Relaxed crystal structures

UOs2 (Fd-3m), relaxed in r2SCAN:
{"group": "Fd-3m", "origin": 2, "cell": {"a": 7.522}, "sites": [["U", "8a", 0.125, 0.125, 0.125], ["Os", "16d", 0.5, 0.5, 0.5]]}

PaOs2 (Fd-3m), relaxed in r2SCAN:
{"group": "Fd-3m", "origin": 2, "cell": {"a": 7.552}, "sites": [["Pa", "8a", 0.125, 0.125, 0.125], ["Os", "16d", 0.5, 0.5, 0.5]]}

PaOs2 (P63/mmc), relaxed in r2SCAN:
{"group": "P6_3/mmc", "cell": {"a": 5.384, "c": 8.557}, "sites": [["Pa", "4f", "1/3", "2/3", 0.0782], ["Os", "2a", 0, 0, 0], ["Os", "6h", 0.8289, 0.6578, 0.25]]}

ThOs2 (P63/mmc), relaxed in r2SCAN:
{"group": "P6_3/mmc", "cell": {"a": 5.376, "c": 9.108}, "sites": [["Th", "4f", "1/3", "2/3", 0.0695], ["Os", "2a", 0, 0, 0], ["Os", "6h", 0.8299, 0.6598, 0.25]]}

PaOs2 (P63/mmc), relaxed in r2SCAN:
{"group": "P6_3/mmc", "cell": {"a": 5.4, "c": 17.034}, "sites": [["Pa", "4e", 0, 0, 0.0859], ["Pa", "4f", "1/3", "2/3", 0.8434], ["Os", "4f", "1/3", "2/3", 0.1278], ["Os", "6g", 0.5, 0, 0], ["Os", "6h", 0.161, 0.322, 0.25]]}

PaOs2 (C2221), no spin, relaxed in r2SCAN:
{"group": "C222_1", "cell": {"a": 5.333, "b": 9.333, "c": 17.228}, "sites": [["Pa", "8c", 0.0208, 0.0014, 0.0887], ["Pa", "8c", 0.0241, 0.329, 0.8427], ["Os", "4a", 0.4835, 0, 0], ["Os", "4b", 0, 0.1681, 0.25], ["Os", "8c", 0.0573, 0.3344, 0.1272], ["Os", "8c", 0.2373, 0.2381, 0.4889], ["Os", "8c", 0.2422, 0.0759, 0.7597]]}

PaOs2 (C2221), relaxed in r2SCAN:
{"group": "C222_1", "cell": {"a": 5.334, "b": 9.33, "c": 17.233}, "sites": [["Pa", "8c", 0.0209, 0.0014, 0.0887], ["Pa", "8c", 0.0244, 0.329, 0.8428], ["Os", "4a", 0.4835, 0, 0], ["Os", "4b", 0, 0.1681, 0.25], ["Os", "8c", 0.0575, 0.3343, 0.1272], ["Os", "8c", 0.2372, 0.238, 0.4889], ["Os", "8c", 0.2422, 0.0759, 0.7597]]}

ThOs2 (P63/mmc), relaxed in r2SCAN:
{"group": "P6_3/mmc", "cell": {"a": 5.399, "c": 18.042}, "sites": [["Th", "4e", 0, 0, 0.0903], ["Th", "4f", "1/3", "2/3", 0.1566], ["Os", "4f", "1/3", "2/3", 0.6268], ["Os", "6g", 0.5, 0, 0], ["Os", "6h", 0.8369, 0.6738, 0.25]]}

PaOs2 (Cmc21), relaxed in r2SCAN:
{"group": "Cmc2_1", "cell": {"a": 5.387, "b": 9.319, "c": 8.535}, "sites": [["Pa", "4a", 0, 0.153, 0], ["Pa", "4a", 0, 0.1829, 0.3486], ["Os", "4a", 0, 0.3283, 0.6552], ["Os", "4a", 0, 0.4721, 0.9244], ["Os", "8b", 0.2435, 0.085, 0.6836]]}
